Relaxed surfaces of CaLiN (Pnma)

Miller indices refer to the conventional cell with roughly a = 8.5 Å, b = 3.7 Å, c = 5.5 Å. A slab's termination, or an adsorbate's site, needn't be the most stable one. Unless it was free, the lattice is the bulk crystal's, which may come from another functional.

A (011) slab (24 Ca, 24 Li and 24 N atoms), relaxed in r2SCAN with the first 24 atoms held:
72
Lattice="6.6057 0 0 0 8.4506 0 0 0 32.1884" pbc="T T F"
Li 6.337 4.621 13.589
Li 3.034 8.055 13.589
Ca 0.188 1.319 13.892
Ca 3.491 2.906 13.892
N 4.475 0.78 14.542
N 1.172 3.445 14.542
N 4.573 5.005 14.607
N 1.27 7.671 14.607
Ca 2.253 5.544 15.257
Ca 5.556 7.132 15.257
Li 2.711 0.395 15.56
Li 6.014 3.83 15.56
Li 4.326 4.621 16.628
Li 1.023 8.055 16.628
Ca 4.784 1.319 16.931
Ca 1.481 2.906 16.931
N 2.464 0.78 17.582
N 5.767 3.445 17.582
N 2.562 5.005 17.646
N 5.865 7.671 17.646
Ca 0.243 5.544 18.297
Ca 3.546 7.132 18.297
Li 0.7 0.395 18.599
Li 4.003 3.83 18.599
Li 3.75 4.506 7.579
Li 0.447 8.17 7.579
Ca 4.166 1.259 7.841
Ca 0.863 2.966 7.841
N 1.866 0.865 8.478
N 5.169 3.36 8.478
N 2.026 4.895 8.594
N 5.329 7.781 8.594
Ca 6.282 5.577 9.089
Ca 2.979 7.099 9.089
Li 0.101 0.473 9.538
Li 3.404 3.753 9.538
Li 1.725 4.619 10.564
Li 5.028 8.056 10.564
Ca 2.211 1.311 10.869
Ca 5.514 2.915 10.869
N 6.492 0.804 11.536
N 3.189 3.422 11.536
N 6.576 5.016 11.538
N 3.273 7.659 11.538
Ca 4.259 5.542 12.203
Ca 0.956 7.133 12.203
Li 4.724 0.409 12.53
Li 1.421 3.816 12.53
Li 2.313 4.634 19.658
Li 5.616 8.042 19.658
Ca 2.778 1.317 19.985
Ca 6.081 2.908 19.985
N 0.461 0.791 20.651
N 3.764 3.434 20.651
N 0.545 5.029 20.652
N 3.848 7.647 20.652
Ca 4.826 5.536 21.319
Ca 1.523 7.14 21.319
Li 5.312 0.394 21.624
Li 2.009 3.831 21.624
Li 0.33 4.698 22.65
Li 3.633 7.978 22.65
Ca 0.755 1.352 23.099
Ca 4.058 2.874 23.099
N 5.011 0.67 23.595
N 1.708 3.556 23.595
N 5.171 5.09 23.71
N 1.868 7.585 23.71
Ca 2.871 5.485 24.347
Ca 6.174 7.191 24.347
Li 3.287 0.281 24.61
Li 6.59 3.945 24.61
